Relaxed structures: I-42d CuAlS2(110) on Pm-3m LaAlO3(110)

1 cell of CuAlS2(110) on 2 of LaAlO3(110), with [1-1-1] along [1-11]; the film is strained by +2.2% and +1.2% in the plane and −1.4% along its normal. The learned potential PET-MAD placed the film on the substrate, for up to three pairs of terminations. DFT then relaxed up to 6 Å on each side of the interface, with the rest of the substrate held and the rest of the film rigid, and the same atoms of each slab alone.

The interface (24 Al, 10 Cu, 14 La, 42 O and 20 S atoms), relaxed in r2SCAN+rVV10:
110
Lattice="3.7748 5.3384 0 -3.7748 5.3384 0 0 0 50.4" pbc="T T F"
O -1.887 4.324 6.859
O 1.888 4.324 6.859
O 0.001 2.529 7.76
La 0.001 5.275 7.824
O 0.001 7.867 7.76
La 0.001 10.613 7.824
Al -1.886 2.825 7.933
Al 1.889 2.824 7.933
O -1.886 6.617 9.068
O 1.889 6.617 9.068
O -1.887 3.895 9.385
O 1.887 3.895 9.385
O 0 0.019 10.544
Al -1.887 5.342 10.543
Al 1.888 5.342 10.543
O 0 5.357 10.544
La -0.002 2.647 10.569
La -0.002 7.986 10.569
O -1.887 6.718 11.837
O 1.888 6.718 11.837
O -1.885 4.064 11.952
O 1.89 4.064 11.952
La 0 0 13.22
Al -1.887 2.669 13.22
O 0 2.669 13.22
Al 1.887 2.669 13.22
La 0 5.338 13.22
O 0 8.008 13.22
O -1.887 4.004 14.554
O 1.887 4.004 14.554
O -1.887 6.673 14.554
O 1.887 6.673 14.554
O 0 0 15.889
La 0 2.669 15.889
Al -1.887 5.338 15.889
O 0 5.338 15.889
Al 1.887 5.338 15.889
La 0 8.008 15.889
O -1.887 4.004 17.223
O 1.887 4.004 17.223
O -1.887 6.673 17.223
O 1.887 6.673 17.223
La 0 0 18.558
Al -1.887 2.669 18.558
O 0 2.669 18.558
Al 1.887 2.669 18.558
La 0 5.338 18.558
O 0 8.008 18.558
O 1.89 4.072 19.812
O -1.889 4.051 19.857
O -1.894 6.731 19.967
O 1.895 6.725 19.962
O 0 0.014 21.242
La -0.002 2.649 21.221
Al 1.884 5.32 21.224
O 0 5.37 21.214
La 0.002 7.987 21.221
Al -1.884 5.336 21.252
O 1.872 3.864 22.365
O -1.866 3.933 22.477
O 1.89 6.537 22.767
O -1.892 6.556 22.756
Al -1.891 2.759 23.839
Al 1.892 2.759 23.808
O 0.014 7.94 23.804
O -0.014 2.572 23.872
La -0.031 10.609 23.944
La 0.027 5.266 23.967
O 1.903 4.174 24.907
O -1.918 4.056 25.146
S -0.157 6.203 26.658
S 0.039 0.738 26.789
Al -1.847 4.754 26.773
Cu 1.759 4.944 26.799
S -1.901 3.362 28.531
S 1.823 3.46 28.543
Al -0.009 2.12 28.574
Cu -0.077 7.455 28.561
S -0.043 0.743 30.371
Cu -1.912 4.764 30.373
Al 1.855 4.787 30.381
S -0.012 6.088 30.41
Cu -0.029 2.111 32.218
S -1.948 3.412 32.247
S 1.883 3.425 32.201
Al -0.036 7.444 32.224
S -0.061 6.082 34.038
S -0.004 0.756 34.084
Al -1.922 4.774 34.06
Cu 1.857 4.783 34.068
Al -0.036 2.106 35.904
S -1.892 3.425 35.88
S 1.827 3.412 35.926
Cu -0.029 7.45 35.898
S -0.061 0.744 37.717
Cu -1.918 4.783 37.747
Al 1.852 4.774 37.739
S -0.004 6.094 37.764
S 1.886 3.389 39.548
S -1.941 3.426 39.584
Al -0.01 7.428 39.593
Cu -0.044 2.101 39.657
Al -1.955 4.791 41.427
S -0.036 6.024 41.372
S -0.095 0.667 41.461
Cu 1.747 4.48 41.588
Al 0.108 2.554 42.647
Cu -0.085 7.82 42.708
S -1.857 3.448 43.213
S 1.865 3.389 43.566

The strained slab of I-42d CuAlS2(110) alone (10 Al, 10 Cu and 20 S atoms), relaxed in r2SCAN+rVV10:
40
Lattice="3.7748 5.3384 0 -3.7748 5.3384 0 0 0 30.24" pbc="T T F"
S -0.026 6.05 6.523
S 0.018 0.754 6.865
Cu 1.79 5.111 7.359
Al -1.788 5.192 7.429
Cu -0.132 7.147 8.503
S -1.982 3.311 8.634
Al -0.07 2.087 8.661
S 1.843 3.332 8.726
S -0.065 0.732 10.507
Cu -1.943 4.731 10.456
Al 1.868 4.732 10.511
S -0.007 6.035 10.547
S 1.877 3.397 12.337
Cu -0.035 2.083 12.354
S -1.954 3.384 12.383
Al -0.042 7.416 12.36
S -0.01 0.727 14.22
Al -1.929 4.746 14.196
Cu 1.85 4.755 14.204
S -0.067 6.053 14.174
Al -0.042 2.078 16.04
S -1.898 3.397 16.016
Cu -0.035 7.421 16.034
S 1.821 3.384 16.063
S -0.067 0.715 17.853
Al 1.846 4.746 17.876
Cu -1.924 4.755 17.884
S -0.011 6.066 17.9
S -1.947 3.397 19.72
S 1.88 3.36 19.684
Al -0.017 7.399 19.73
Cu -0.05 2.072 19.793
S -0.042 5.995 21.508
S -0.101 0.638 21.597
Al -1.961 4.762 21.563
Cu 1.74 4.452 21.724
Al 0.102 2.526 22.783
Cu -0.091 7.791 22.844
S -1.863 3.42 23.349
S 1.859 3.361 23.702
